Relaxed structures: amorphous Si58H15C14B13 at 1.953 g/cm³

A learned potential made each cell by melting and quenching, and DFT then relaxed it at 0 K.

A cell of the glass, at a fixed density (B15C16H17Si66), relaxed in r2SCAN+rVV10:
114
Lattice="12.3679 0 0 0 12.3679 0 0 0 12.3679" pbc="T T T"
B 0.813 0.187 0.082
Si 4.258 0.188 0.233
H 5.029 5.786 0.274
H 3.134 5.919 0.254
H 11.863 0.616 0.442
Si 9.802 6.386 0.47
H 1.352 1.153 0.57
Si 6.63 10.725 0.616
B 11.645 11.687 0.649
H 0.946 10.231 0.735
Si 4.882 2.986 0.945
H 11.217 6.228 0.94
C 0.668 11.23 1.091
Si 8.666 4.363 1.191
Si 6.926 0.568 1.269
C 5.149 1.194 1.618
Si 9.021 8.353 1.678
H 11.353 2.729 2.126
H 3.707 9.313 2.082
Si 6.752 8.942 2.259
Si 5.456 6.983 2.395
Si 9.925 2.855 2.557
Si 8.638 0.844 2.795
Si 7.151 5.377 2.82
B 4.352 0.652 2.86
Si 1.288 11.337 2.908
Si 5.784 3.519 3.089
H 1.72 2.277 3.23
Si 3.222 10.02 3.317
H 0.94 5.346 3.498
Si 2.41 1.027 3.688
Si 10.177 9.129 3.694
Si 9.1 11.266 4.091
Si 4.883 11.466 4.133
H 11.713 5.65 4.235
Si 6.931 10.291 4.245
Si 7.37 2.118 4.303
Si 4.002 6.805 4.34
H 0.127 4.055 4.418
C 0.3 5.131 4.356
Si 0.084 9.695 4.394
Si 4.503 4.506 4.709
Si 9.395 3.383 4.786
Si 2.211 8.462 4.75
Si 8.239 5.438 4.936
H 0.785 5.471 5.273
Si 9.077 7.625 5.334
Si 7.056 8.784 6.123
Si 10.134 12.079 6.069
Si 2.448 1.22 6.223
Si 6.052 1.816 6.18
B 5.223 3.628 6.333
Si 5.362 7.181 6.258
Si 4.578 12.283 6.353
Si 10.548 2.053 6.46
Si 6.507 5.16 6.611
Si 12.005 10.699 6.615
Si 2.373 9.014 7.044
H 12.248 7.135 7.256
Si 3.65 3.17 7.431
Si 0.449 2.049 7.471
Si 1.82 11.338 7.481
Si 8.875 7.528 7.64
Si 8.601 11.712 7.771
B 1.068 3.886 7.854
C 2.423 4.431 7.966
Si 3.832 7.473 7.976
Si 7.252 1.239 8.073
H 0.016 4.522 8.297
Si 0.675 7.848 8.312
Si 7.32 9.86 8.333
Si 9.272 2.441 8.406
Si 5.377 11.42 8.506
B 2.698 5.83 8.63
Si 7.491 5.802 8.665
Si 11.538 9.643 8.771
H 10.512 5.904 8.866
B 9.908 8.51 8.988
Si 9.874 0.416 9.373
C 5.95 0.709 9.387
Si 4.531 2.046 9.443
C 1.371 6.494 9.45
Si 8.97 4.243 9.843
Si 1.12 1.832 9.947
Si 0.193 5.048 9.888
Si 2.307 11.862 9.893
C 2.911 1.27 10.035
B 10.607 5.534 10.045
Si 4.086 8.064 10.215
C 9.58 7.795 10.264
Si 3.967 5.352 10.379
Si 4.262 10.5 10.391
Si 11.512 11.471 10.381
Si 6.233 6.796 10.48
Si 7.9 8.723 10.507
B 2.324 6.731 10.665
C 0.715 0.068 10.808
C 0.937 3.56 10.839
B 6.27 0.354 10.918
B 4.672 3.453 11.001
C 10.018 6.711 10.973
Si 8.959 0.271 11.415
B 3.353 1.614 11.507
H 0.187 3.394 11.641
C 5.459 11.441 11.606
Si 7.689 3.107 11.698
B 2.241 4.077 11.661
B 5.671 5.235 11.747
C 2.56 5.627 11.74
C 7.376 1.127 11.865
C 5.972 3.706 11.938
C 3.383 3.069 12.099
B 10.282 11.37 12.142
Si 8.788 10.008 12.336

A cell of the glass, at a fixed density (B15C16H17Si66), relaxed in r2SCAN+rVV10:
114
Lattice="12.3679 0 0 0 12.3679 0 0 0 12.3679" pbc="T T T"
Si 2.323 2.093 0.386
B 0.268 2.245 0.671
Si 11.633 4.011 0.744
Si 8.995 3.777 0.938
Si 12.349 6.372 1.08
Si 3.067 12.198 1.108
Si 5.532 12.168 1.095
B 8.115 5.606 1.211
Si 9.408 10.967 1.206
Si 8.056 8.954 1.374
Si 11.749 10.952 1.491
Si 3.857 9.761 1.732
H 6.191 4.717 1.907
Si 11.796 0.953 1.957
H 6.237 6.487 2.027
C 6.825 5.568 2.194
Si 10.429 5.56 2.335
Si 6.136 10.149 2.336
Si 3.628 2.565 2.393
Si 9.497 0.597 2.522
Si 5.8 1.515 2.67
Si 8.033 2.448 2.702
Si 1.16 7.125 2.941
H 3.502 3.923 3.009
Si 9.109 7.485 3.011
Si 2.046 9.27 3.236
Si 2.433 0.768 3.413
H 9.032 10.054 3.487
B 7.22 5.541 3.712
Si 12.218 10.269 3.67
H 4.932 8.255 3.991
Si 0.159 1.197 4.243
Si 11.225 4.702 4.444
C 8.09 6.648 4.384
Si 10.807 8.473 4.387
Si 7.498 3.693 4.712
B 8.857 10.322 4.674
Si 6.796 10.543 4.75
Si 9.84 12.084 4.656
Si 5.791 0.385 4.836
H 1.169 3.591 4.784
Si 12.347 6.716 4.879
B 0.071 3.16 5.103
B 11.927 11.739 5.069
B 4.855 8.399 5.204
Si 3.172 9.743 5.216
Si 3.561 12.085 5.238
Si 9.131 5.273 5.358
C 9.347 9.114 5.631
H 4.423 7.383 5.706
Si 7.787 7.925 5.767
C 6.226 9.048 5.877
Si 8.919 1.28 6.094
Si 6.665 2.082 6.274
B 11.898 11.031 6.642
H 2.503 5.962 6.713
Si 10.691 9.414 6.831
Si 1.219 6.692 6.889
Si 1.484 10.132 6.867
C 9.142 6.013 7.107
Si 0.011 3.5 7.173
C 8.153 6.955 7.347
Si 2.843 12.257 7.569
Si 10.773 6.388 7.743
Si 10.264 2.256 7.769
C 12.336 5.45 7.796
H 4.296 7.08 7.774
C 1.563 8.379 7.799
Si 5.838 9.068 7.795
H 2.239 3.626 7.886
Si 8.429 0.085 8.055
Si 10.977 12.255 8.078
C 10.978 8.178 8.21
B 6.322 2.472 8.301
C 1.468 2.913 8.259
C 4.308 8.029 8.322
H 5.954 3.623 8.398
B 2.938 8.732 8.446
B 2.336 1.609 8.598
C 5.603 10.721 8.613
B 4.507 11.743 8.75
Si 7.507 7.771 8.905
Si 8.25 2.222 9.108
Si 0.256 8.533 9.103
H 4.629 7.81 9.358
Si 4.979 1.286 9.476
Si 9.643 8.62 9.501
H 9.88 5.25 9.609
Si 2.941 10.487 9.623
Si 6.927 11.495 9.595
Si 0.113 5.561 9.749
Si 9.367 10.969 9.683
C 3.231 1.842 9.832
Si 1.257 3.504 10.055
Si 0.619 10.617 10.228
H 7.192 5.53 10.324
Si 11.611 0.13 10.374
C 10.615 5.457 10.413
C 0.641 7.236 10.424
H 1.74 7.253 10.524
B 6.972 6.702 10.581
H 5.805 6.915 10.834
C 2.836 2.791 10.923
Si 11.89 2.394 11.118
H 3.65 3.486 11.18
B 10.868 4.169 11.246
Si 10.303 7.179 11.322
Si 6.352 0.704 11.375
Si 8.442 1.917 11.449
Si 9.622 12.243 11.627
B 12.241 7.6 11.822
Si 2.727 10.191 12.093
Si 8.149 7.101 12.201
Si 0.462 9.524 12.337

A cell of the glass, at a fixed density (B15C16H17Si66), relaxed in r2SCAN+rVV10:
114
Lattice="12.3679 0 0 0 12.3679 0 0 0 12.3679" pbc="T T T"
Si 3.031 4.325 0.055
Si 11.818 5.848 0.09
Si 10.337 1.417 0.194
Si 2.534 7.888 0.228
Si 10.145 11.439 0.437
C 10.017 5.423 0.58
Si 5.102 3.124 0.724
Si 7.187 5.042 0.675
Si 5.123 0.647 0.945
Si 12.355 10.875 0.881
Si 8.07 10.416 0.956
C 5.834 6.376 1.13
Si 0.033 2.134 1.165
Si 0.972 4.388 1.29
H 9.994 5.032 1.607
H 8.232 3.198 1.85
C 7.516 3.981 2.138
C 4.945 6.215 2.191
H 7.301 1.395 2.374
Si 0.749 0.379 2.506
C 6.111 3.402 2.46
Si 3.22 7.138 2.616
B 5.188 11.961 2.714
B 6.346 1.902 2.92
Si 6.726 10.609 2.885
H 7.945 4.517 2.995
Si 1.374 5.582 3.304
Si 5.174 4.728 3.436
H 0.252 6.58 3.394
Si 2.694 0.959 3.842
B 4.118 11.944 3.957
H 12.002 0.868 4.104
Si 3.463 3.271 4.194
Si 5.759 0.816 4.525
H 10.553 10.478 4.608
H 1.309 11.102 4.565
H 8.618 7.403 4.858
Si 7.433 11.655 4.905
Si 6.364 9.581 5.03
Si 1.583 4.146 5.237
Si 2.95 8.373 5.209
B 0.053 0.796 5.288
Si 4.165 10.452 5.373
C 1.692 0.939 5.473
H 9.272 1.901 5.511
B 9.238 12.046 5.546
C 10.275 10.857 5.601
B 1.181 11.752 5.574
Si 5.943 5.71 5.723
B 0.858 2.299 5.945
Si 7.541 7.647 5.873
Si 4.688 2.308 5.965
H 9.823 10 6.126
C 9.547 1.082 6.2
Si 11.675 11.626 6.542
Si 4.033 6.762 6.705
B 11.073 1.122 6.768
Si 1.08 9.005 6.767
C 1 10.912 6.927
Si 2.7 1.566 6.98
Si 5.994 3.799 7.247
Si 2.373 5.141 7.225
H 8.471 3.794 7.25
Si 8.244 1.334 7.624
Si 4.13 11.365 7.673
Si 12.236 2.296 7.817
Si 8.96 8.163 7.832
C 7.772 3.192 7.852
Si 11.405 8.029 7.977
Si 6.157 0.283 8.209
B 1.581 11.346 8.296
B 2.548 0.345 8.535
Si 0.666 6.304 8.498
H 7.409 5.897 8.586
B 3.353 4.022 8.688
C 4.901 3.865 8.842
H 9.922 4.444 8.761
Si 2.041 8.155 8.777
Si 4.315 7.6 9.025
Si 11.121 3.731 9.261
B 7.642 3.776 9.338
Si 9.299 0.283 9.501
C 7.432 5.322 9.533
Si 4.542 9.87 9.513
Si 5.515 2.163 9.616
Si 1.085 1.393 9.818
Si 7.987 9.196 9.841
Si 1.376 10.106 9.863
Si 6.508 11.049 9.939
H 9.778 6.746 10.041
Si 3.579 0.96 10.158
Si 11.699 9.129 10.151
Si 10.911 1.644 10.332
Si 2.199 3.557 10.329
Si 5.695 4.981 10.266
Si 0.267 5.026 10.376
Si 9.866 10.551 10.577
B 7.054 2.931 10.743
Si 8.485 6.359 10.68
C 4.689 6.55 10.671
C 7.535 7.904 11.216
Si 8.244 1.469 11.357
Si 3.092 9.947 11.41
B 3.495 6.263 11.679
C 6.241 3.954 11.787
Si 5.806 7.545 11.921
Si 1.027 0.407 12.122
B 8.471 8.782 12.14
Si 6.883 12.025 12.069
Si 3.307 12.163 12.148
C 8.832 5.581 12.308
Si 0.176 8.199 12.276
H 9.611 8.404 12.294
H 5.247 8.865 12.313

A cell of the glass, at a fixed density (B15C16H17Si67), relaxed in r2SCAN+rVV10:
115
Lattice="12.4197 0 0 0 12.4197 0 0 0 12.4197" pbc="T T T"
Si 0.619 3.086 0.325
Si 7.482 5.085 0.302
Si 0.469 7.717 0.445
Si 0.932 11.727 0.647
Si 5.107 8.081 0.728
Si 8.765 7.062 0.841
B 7.414 12.29 1.328
Si 6.987 9.219 1.375
Si 9.608 11.793 1.428
Si 2.818 10.454 1.475
Si 11.56 0.644 1.644
Si 4.211 4.701 1.748
Si 11.003 7.088 1.699
Si 4.727 1.326 2.14
Si 8.17 3.471 2.143
C 6.708 10.966 2.095
Si 1.939 8.295 2.246
Si 3.864 6.932 2.351
C 7.846 7.825 2.351
Si 7.044 1.475 2.526
Si 6.484 5.044 2.451
Si 12.102 2.678 2.639
Si 4.837 11.407 2.58
Si 3.545 3.055 3.241
Si 10.174 4.015 3.226
B 11.073 5.815 3.328
Si 8.232 11.217 3.289
B 7.316 6.707 3.387
C 10.648 7.431 3.492
Si 0.57 5.592 3.756
Si 8.967 8.144 3.774
Si 1.386 3.384 4.185
H 2.111 11.975 4.23
C 9.097 9.924 4.34
Si 1.064 7.788 4.402
H 10.158 10.191 4.441
C 4.373 11.156 4.404
H 6.472 9.462 4.531
H 4.012 10.116 4.471
Si 7.431 0.531 4.646
Si 4.703 6.475 4.587
B 3.239 12.187 4.591
C 7.939 6.931 4.825
B 11.487 7.341 4.787
H 3.465 0.825 5.12
Si 4.592 4.096 5.053
Si 9.351 3.922 5.428
B 6.423 7.115 5.544
C 6.733 9.708 5.58
Si 5.828 11.436 5.569
H 11.199 1.965 5.689
B 8.303 9.716 5.671
Si 2.884 7.432 5.836
Si 6.874 3.584 5.924
Si 9.124 6.164 6.093
C 10.845 7.091 6.257
Si 8.605 1.604 6.396
B 10.383 2.472 6.413
Si 2.515 3.881 6.381
C 6.261 8.49 6.438
H 10.393 11.808 6.487
Si 6.518 5.613 7.003
C 9 9.258 6.989
B 10.298 8.305 7.136
Si 4.488 8.586 7.108
Si 1.471 5.888 7.341
B 11.781 6.308 7.262
B 5.227 12.053 7.359
H 0.259 11.345 7.529
H 10.653 2.748 7.557
C 10.513 11.553 7.551
H 12.125 0.577 7.844
C 8.124 6.323 7.755
Si 7.629 8.206 7.804
B 10.058 10.081 7.817
Si 7.185 2.444 8.021
C 11.91 11.941 8.037
H 6.021 11.344 8.107
H 9.759 12.182 8.066
Si 3.544 2.979 8.337
Si 4.423 10.584 8.275
Si 3.498 6.968 8.422
Si 5.241 1.291 8.458
Si 4.804 5.02 8.524
C 10.845 8.926 8.493
C 11.511 5.82 8.699
H 11.898 8.964 8.771
B 8.876 5.553 8.894
H 12.016 11.76 9.112
B 0.497 5.933 9.272
H 10.279 8.38 9.262
C 10.31 5.645 9.415
Si 7.947 3.895 9.771
Si 6.809 8.786 10.04
Si 2.224 2.913 10.331
H 10.455 5.376 10.473
H 0.439 9.906 10.513
Si 5.165 10.577 10.491
Si 3.155 7.607 10.621
Si 5.522 0.513 10.705
Si 5.863 4.834 10.714
Si 5.444 7.098 11.042
Si 1.342 6.236 11.13
Si 9.701 0.106 11.308
B 1.827 4.356 11.637
Si 7.517 0.754 11.923
Si 3.972 3.937 11.942
Si 8.302 8.936 11.853
Si 3.679 9.507 11.932
Si 12.398 9.863 11.93
Si 1.833 1.195 11.982
Si 8.613 2.945 11.987
Si 10.129 10.362 12.045
Si 10.903 2.032 12.195
Si 4.12 1.568 12.302

A cell of the glass, at a fixed density (B14C16H18Si66), relaxed in r2SCAN+rVV10:
114
Lattice="12.3497 0 0 0 12.3497 0 0 0 12.3497" pbc="T T T"
Si 1.797 7.918 0.042
Si 3.395 0.119 0.297
Si 10.178 6.114 0.342
H 10.952 3.235 0.393
H 10.397 0.88 0.624
C 4.325 1.708 0.784
Si 4.032 8.666 0.803
C 2.465 3.768 0.996
Si 0.292 6.284 1.013
Si 0.502 9.957 1.088
Si 5.459 6.865 1.232
Si 6.47 11.204 1.364
B 7.387 2.573 1.643
B 3.244 2.531 1.65
B 3.4 4.779 1.713
Si 5.901 1.228 1.818
H 8.533 2.261 1.824
H 12.209 2.71 1.766
Si 8.4 9.562 1.785
Si 1.803 11.73 1.843
B 1.463 4.734 1.861
Si 6.813 4.346 2.086
B 4.919 5.18 2.243
H 2.45 5.67 2.208
Si 8.667 5.928 2.286
Si 0.04 8.108 2.513
Si 7.153 7.694 2.64
Si 4.863 9.973 2.618
C 0.092 2.713 2.836
Si 1.224 1.177 3.238
C 2.959 2.096 3.213
C 0.826 4.066 3.223
H 10.441 10.878 3.2
B 9.819 9.839 3.306
H 11.484 2.57 3.358
Si 2.858 10.622 3.596
B 10.811 8.453 3.708
Si 4.659 1.437 3.899
Si 10.084 6.568 4.068
Si 1.763 8.562 4.114
Si 2.372 3.598 4.229
Si 4.14 5.198 4.155
Si 12.043 5.169 4.219
Si 6.177 9.755 4.555
H 10.856 0.581 4.719
Si 8.525 9.87 4.932
Si 6.468 7.265 5.07
Si 12.255 0.315 5.188
Si 3.459 7.33 5.178
Si 4.011 11.86 5.16
Si 12.079 8.672 5.337
Si 5.189 3.371 5.396
B 4.99 8.579 5.808
C 1.954 3.227 6.062
C 0.007 5.133 6.067
B 9.708 6.429 6.061
B 5.183 10.505 6.067
Si 8.379 7.882 6.233
H 11.588 4.362 6.316
B 1.437 4.642 6.388
Si 6.424 5.133 6.406
Si 0.957 1.741 6.641
Si 12.181 10.64 6.617
Si 11.55 6.781 6.68
Si 2.864 0.405 6.903
Si 3.559 2.75 7.026
Si 2.635 6.076 7.081
Si 8.603 5.491 7.369
Si 8.353 10.262 7.376
Si 5.195 8.028 7.715
Si 6.109 11.265 7.735
H 5.573 2.076 7.781
Si 1.895 10.821 7.805
Si 4.773 5.725 8.003
C 0.43 1.994 8.428
Si 10.502 10.587 8.374
H 11.733 1.811 8.682
Si 5.738 1.032 8.861
Si 7.131 8.652 8.853
Si 3.416 9.12 8.943
Si 1.34 6.599 8.956
Si 11.385 6.865 9.038
H 10.439 11.93 9.036
C 1.272 2.279 9.448
Si 3.126 2.603 9.364
H 8.089 1.938 9.588
Si 9.451 5.519 9.67
Si 5.482 10.083 9.709
C 7.055 1.869 9.935
C 4.235 1.146 10.017
Si 2.124 10.971 10.045
H 10.237 1.888 10.077
Si 10.94 8.956 10.143
Si 4.489 5.415 10.331
H 0.829 2.334 10.449
Si 2.92 7.298 10.429
Si 7.976 7.205 10.467
B 3.37 0.035 10.695
C 3.686 3.755 10.815
C 6.644 2.584 11.02
C 10.411 1.961 11.152
H 11.678 3.687 11.203
Si 0.551 9.703 11.199
Si 4.819 2.353 11.409
H 1.57 4.665 11.36
B 9.593 4.452 11.469
H 9.969 12.26 11.453
Si 6.389 5.88 11.646
C 10.748 3.319 11.666
B 2.528 4.077 11.81
C 10.26 0.86 11.894
Si 7.669 3.836 12.018
Si 9.396 8.314 12.005
Si 4.961 10.574 11.996

A cell of the glass, at a fixed density (B15C16H17Si66), relaxed in r2SCAN+rVV10:
114
Lattice="12.3679 0 0 0 12.3679 0 0 0 12.3679" pbc="T T T"
Si 6.673 1.612 0.549
Si 5.433 3.697 0.482
Si 8.467 10.429 0.452
Si 1.021 8.94 0.566
Si 11.557 2.371 0.709
Si 4.594 10.219 0.838
Si 8.708 5.366 0.991
Si 6.572 9.041 0.99
Si 2.652 7.035 1.104
Si 6.419 5.829 1.412
Si 10.661 6.568 1.538
Si 2.537 0.63 1.637
H 8.966 3.962 1.738
Si 1.195 5.109 1.705
Si 4.063 2.486 2.061
Si 0.323 0.984 2.355
Si 10.147 3.06 2.416
Si 9.686 10.514 2.516
Si 8.083 1.632 2.643
Si 3.274 10.983 2.641
B 11.825 5.464 2.793
Si 9.449 8.153 2.922
Si 1.28 9.607 2.892
Si 4 7.433 2.998
Si 7.12 8.277 3.148
Si 2.608 3.819 3.236
Si 11.861 11.187 3.164
B 5.846 6.656 3.257
H 6.841 3.838 3.396
H 8.496 5.542 3.61
C 10.937 4.275 3.659
Si 5.477 1.86 3.888
B 7.245 2.905 4.065
Si 8.555 12.127 4.065
Si 1.129 2.257 4.173
C 1.464 8.161 4.223
Si 0.12 6.715 4.289
C 2.899 7.667 4.375
Si 4.322 12.141 4.437
Si 9.354 4.818 4.598
Si 8.206 9.935 4.677
Si 10.405 7.586 4.962
Si 5.428 5.98 5.132
C 8.325 3.37 5.247
Si 12.052 3.813 5.184
H 1.18 8.695 5.152
Si 3.724 4.274 5.285
Si 11.108 11.409 5.441
Si 2.436 0.751 5.494
B 3.509 6.916 5.544
H 4.998 11.321 5.489
C 9.61 0.315 5.562
C 0.383 5.541 5.816
C 9.693 6.065 5.962
Si 9.42 2.115 6.208
B 7.211 3.998 6.171
C 6.913 5.553 6.401
Si 2.191 5.697 6.492
B 10.829 8.77 6.478
B 9.76 10.139 6.534
C 11.142 2.925 6.582
B 8.293 6.28 6.722
Si 0.639 12.106 6.672
Si 3.547 2.362 6.77
H 6.53 3.242 6.804
B 9.5 11.832 6.899
Si 11.341 6.068 7.012
H 4.876 1.855 7.19
H 6.29 5.625 7.31
Si 12.357 1.788 7.604
C 11.44 7.92 7.623
B 8.73 1.635 8.049
B 10.927 3.493 8.04
B 9.939 8.826 7.976
H 0.767 11.114 7.96
C 9.291 0.198 8.314
H 6.484 0.446 8.315
Si 1.972 2.772 8.506
C 11.309 4.899 8.547
Si 8.582 7.335 8.478
H 7.931 2.241 8.698
Si 2.393 5.045 8.798
H 5.498 11.45 8.928
H 4.864 0.701 8.964
C 5.793 0.126 9.099
Si 10.621 1.658 9.14
B 11.947 8.135 9.083
H 8.009 11.073 9.175
Si 10.132 10.104 9.527
C 8.952 11.575 9.461
Si 10.213 6.009 9.613
Si 0.08 10.079 9.567
Si 0.285 5.349 9.898
C 11.763 7.016 10.25
H 7.76 4.176 10.423
B 6.236 0.368 10.571
H 7.845 2.009 10.638
Si 2.29 2.575 10.849
Si 7.76 7.259 10.838
Si 3.893 4.513 10.87
Si 8.729 5.093 11.095
C 7.387 1.196 11.211
Si 1.713 10.592 11.181
Si 8.713 12.222 11.254
Si 10.773 0.948 11.396
H 11.813 12.24 11.387
Si 9.54 8.863 11.464
Si 2.794 0.397 11.734
Si 3.292 8.93 11.652
Si 4.31 6.767 11.786
Si 0.669 3.91 11.975
Si 11.498 7.72 12.011
Si 5.076 12.249 12.15
B 6.247 7.285 12.285
